Relaxed structures from a DFT study of Bi on Ge's site at the intrinsic stacking fault on (111) in Ge (Fd-3m)

They can include metastable forms, forms that only their symmetry keeps from distorting, and reference structures, such as a clean host or a free molecule. Many lattices were held, and may come from another functional. Learned potentials proposed many of the starting structures, and made any amorphous part.

A periodic cell with the fault and a point defect at one site (1 Bi and 191 Ge atoms), relaxed in r2SCAN:
192
Lattice="12.0491 -6.9566 0 0 13.9131 0 0 0 26.2725" pbc="T T T"
Ge 6.02 -3.475 2.444
Ge 8.033 0 2.447
Ge 6.029 3.481 2.445
Ge 0 6.952 2.444
Ge 4.016 6.957 2.447
Ge 10.029 -3.475 2.452
Ge 4.024 0.01 2.452
Ge 2.02 3.481 2.452
Ge 10.044 3.467 2.452
Ge 8.024 6.966 2.452
Ge 2.004 10.424 2.452
Ge 0 0.001 2.684
Ge 8.024 -4.632 3.274
Ge 2.049 -1.183 3.308
Ge 6.027 -1.16 3.271
Ge 10.04 -1.156 3.27
Ge 4.024 2.324 3.274
Ge 8.03 2.317 3.271
Ge 0 2.367 3.307
Ge 2.009 5.801 3.27
Ge 6.021 5.797 3.27
Ge 10 5.774 3.307
Ge 0 9.267 3.274
Ge 4.019 9.274 3.271
Ge 8.03 -4.636 5.733
Ge 6.026 -1.159 5.731
Ge 10.041 -1.158 5.731
Ge 4.018 2.321 5.733
Ge 8.032 2.318 5.731
Ge 2.008 5.799 5.731
Ge 6.024 5.798 5.731
Ge 0 9.273 5.733
Ge 4.017 9.275 5.731
Ge 2.022 -1.167 5.761
Ge 0 2.336 5.761
Ge 10.026 5.789 5.761
Ge 8.033 -2.317 6.548
Ge 6.025 1.159 6.548
Ge 10.039 1.16 6.548
Ge 4.016 4.64 6.548
Ge 2.01 8.117 6.548
Ge 6.024 8.115 6.548
Ge 10.037 -5.795 6.552
Ge 4.029 -2.326 6.565
Ge 2.011 1.162 6.552
Ge 8.02 4.631 6.564
Ge 0 4.653 6.564
Ge 0 11.591 6.552
Ge 10.04 -5.796 9.008
Ge 4.022 -2.322 9.017
Ge 8.033 -2.318 9.005
Ge 2.009 1.161 9.009
Ge 6.025 1.159 9.005
Ge 10.04 1.16 9.005
Ge 0 4.645 9.017
Ge 4.016 4.639 9.005
Ge 8.027 4.635 9.017
Ge 2.009 8.117 9.005
Ge 6.024 8.116 9.005
Ge 0 11.594 9.009
Ge 6.03 -3.481 9.829
Ge 10.04 -3.476 9.825
Ge 0 0.001 9.824
Ge 4.018 0 9.825
Ge 8.033 0 9.823
Ge 2.009 3.48 9.825
Ge 6.02 3.476 9.829
Ge 10.04 3.478 9.825
Ge 0 6.963 9.829
Ge 4.016 6.957 9.823
Ge 8.031 6.957 9.825
Ge 2.009 10.434 9.825
Ge 6.027 -3.479 12.301
Ge 10.04 -3.478 12.298
Ge 0 0.001 12.298
Ge 4.017 0.002 12.298
Ge 8.033 0.001 12.297
Ge 2.009 3.479 12.298
Ge 6.023 3.478 12.301
Ge 10.042 3.478 12.298
Ge 0 6.96 12.301
Ge 4.016 6.957 12.297
Ge 8.033 6.958 12.298
Ge 2.007 10.435 12.298
Ge 10.041 -5.796 13.118
Ge 4.016 -2.318 13.114
Ge 8.034 -2.317 13.119
Ge 2.008 1.16 13.118
Ge 6.025 1.159 13.119
Ge 10.04 1.16 13.119
Ge 0 4.638 13.114
Ge 4.016 4.639 13.119
Ge 8.033 4.639 13.114
Ge 2.009 8.117 13.119
Ge 6.024 8.115 13.119
Ge 0 11.595 13.118
Ge 10.041 -5.796 15.593
Ge 4.014 -2.317 15.586
Ge 8.033 -2.317 15.592
Ge 2.008 1.16 15.593
Ge 6.025 1.16 15.592
Ge 10.04 1.16 15.592
Ge 0 4.636 15.586
Ge 4.016 4.639 15.592
Ge 8.035 4.64 15.586
Ge 2.009 8.117 15.592
Ge 6.024 8.116 15.592
Ge 0 11.595 15.593
Ge 6.021 -3.475 16.403
Ge 10.042 -3.477 16.408
Ge 0 0.001 16.41
Ge 4.016 0 16.408
Ge 8.033 0.001 16.41
Ge 2.008 3.48 16.408
Ge 6.028 3.481 16.403
Ge 10.04 3.48 16.408
Ge 0 6.954 16.403
Ge 4.016 6.957 16.41
Ge 8.033 6.957 16.408
Ge 2.009 10.436 16.408
Ge 6.017 -3.473 18.857
Ge 10.04 -3.477 18.864
Ge 0 0.001 18.868
Ge 4.018 0.001 18.864
Ge 8.033 0.001 18.866
Ge 2.009 3.48 18.864
Ge 6.033 3.484 18.857
Ge 10.041 3.478 18.864
Ge 0 6.948 18.857
Ge 4.017 6.957 18.866
Ge 8.031 6.958 18.865
Ge 2.009 10.434 18.864
Ge 8.023 -4.631 19.665
Ge 2.009 -1.159 19.68
Ge 6.024 -1.158 19.682
Ge 10.04 -1.159 19.682
Ge 0 2.321 19.681
Ge 4.026 2.325 19.665
Ge 8.034 2.319 19.682
Ge 2.009 5.797 19.682
Ge 6.025 5.799 19.682
Ge 10.04 5.797 19.681
Ge 0 9.265 19.664
Ge 4.015 9.276 19.682
Ge 8.011 -4.624 22.118
Ge 2.019 -1.165 22.141
Ge 6.025 -1.156 22.141
Ge 10.038 -1.159 22.142
Ge 0 2.332 22.141
Ge 4.038 2.332 22.118
Ge 8.034 2.317 22.141
Ge 2.011 5.798 22.141
Ge 6.024 5.801 22.142
Ge 10.029 5.791 22.142
Ge 0 9.251 22.118
Ge 4.014 9.274 22.141
Ge 10.021 -5.785 22.912
Ge 2.028 1.172 22.911
Ge 0 11.572 22.911
Ge 4.024 -2.322 22.962
Ge 8.031 -2.315 22.964
Ge 6.028 1.16 22.964
Ge 10.039 1.157 22.964
Ge 0 4.647 22.962
Ge 4.018 4.641 22.964
Ge 8.025 4.634 22.962
Ge 2.01 8.114 22.964
Ge 6.021 8.117 22.964
Ge 9.849 -5.686 25.352
Ge 4.02 -2.321 25.419
Ge 8.01 -2.3 25.425
Ge 10.036 1.132 25.425
Ge 6.052 1.17 25.425
Ge 2.2 1.271 25.352
Ge 0 4.643 25.419
Ge 8.028 4.636 25.42
Ge 4.038 4.657 25.425
Ge 2.013 8.088 25.424
Ge 5.997 8.127 25.425
Ge 0 11.373 25.352
Ge 6.022 -3.476 26.258
Ge 10.021 -3.423 26.263
Bi 0.001 0 26.256
Ge 4.073 -0.01 26.263
Ge 8.033 0.001 26.258
Ge 10.003 3.435 26.263
Ge 2.027 3.533 26.263
Ge 6.026 3.48 26.258
Ge 7.975 6.947 26.263
Ge 0 6.955 26.258
Ge 4.016 6.957 26.258
Ge 2.046 10.391 26.263
